Relaxed crystal structures

K2InNbS4 (I-42m), relaxed in r2SCAN+rVV10:
{"group": "I-42m", "cell": {"a": 7.642, "c": 7.5}, "sites": [["Nb", "2a", 0, 0, 0], ["In", "2b", 0, 0, 0.5], ["K", "4c", 0, 0.5, 0], ["S", "8i", 0.1656, 0.1656, 0.1905]]}

Cs2InNbS4 (I-42m), relaxed in r2SCAN+rVV10:
{"group": "I-42m", "cell": {"a": 8.281, "c": 7.541}, "sites": [["Nb", "2a", 0, 0, 0], ["In", "2b", 0, 0, 0.5], ["Cs", "4c", 0, 0.5, 0], ["S", "8i", 0.1514, 0.1514, 0.1923]]}

Rb2AuNbS4 (P21/m), relaxed in r2SCAN+rVV10:
{"group": "P2_1/m", "cell": {"a": 6.782, "b": 7.109, "c": 9.987, "beta": 105.91}, "sites": [["Au", "2a", 0, 0, 0], ["Nb", "2e", 0.8158, 0.25, 0.7299], ["S", "4f", 1.0279, 0.9875, 0.7752], ["S", "2e", 0.5544, 0.25, 0.8301], ["S", "2e", 0.6923, 0.25, 0.4964], ["Rb", "2e", 0.5081, 0.75, 0.8517], ["Rb", "2e", 0.7873, 0.75, 0.4801]]}

RbAu2NbS4 (I222), relaxed in r2SCAN+rVV10:
{"group": "I222", "cell": {"a": 8.735, "b": 8.158, "c": 5.906}, "sites": [["Nb", "2a", 0, 0, 0], ["Rb", "2b", 0.5, 0, 0], ["Au", "4f", 0.1613, 0, 0.5], ["S", "8k", 0.1619, 0.1768, 0.1919]]}

K2GaNbS4 (I-42m), relaxed in r2SCAN+rVV10:
{"group": "I-42m", "cell": {"a": 7.614, "c": 7.127}, "sites": [["Nb", "2a", 0, 0, 0], ["Ga", "2b", 0, 0, 0.5], ["K", "4c", 0, 0.5, 0], ["S", "8i", 0.161, 0.161, 0.2105]]}

Na2InNbS4 (I-42m), relaxed in r2SCAN+rVV10:
{"group": "I-42m", "cell": {"a": 7.052, "c": 7.634}, "sites": [["Nb", "2a", 0, 0, 0], ["In", "2b", 0, 0, 0.5], ["Na", "4c", 0, 0.5, 0], ["S", "8i", 0.1848, 0.1848, 0.1771]]}

Cs2AuNbS4 (P21/m), relaxed in r2SCAN+rVV10:
{"group": "P2_1/m", "cell": {"a": 7.067, "b": 7.288, "c": 10.261, "beta": 107.39}, "sites": [["Au", "2a", 0, 0, 0], ["Nb", "2e", 0.8319, 0.25, 0.7373], ["S", "4f", 0.0358, 0.992, 0.7838], ["S", "2e", 0.5796, 0.25, 0.8304], ["S", "2e", 0.7042, 0.25, 0.5084], ["Cs", "2e", 0.5175, 0.75, 0.8558], ["Cs", "2e", 0.7835, 0.75, 0.4814]]}
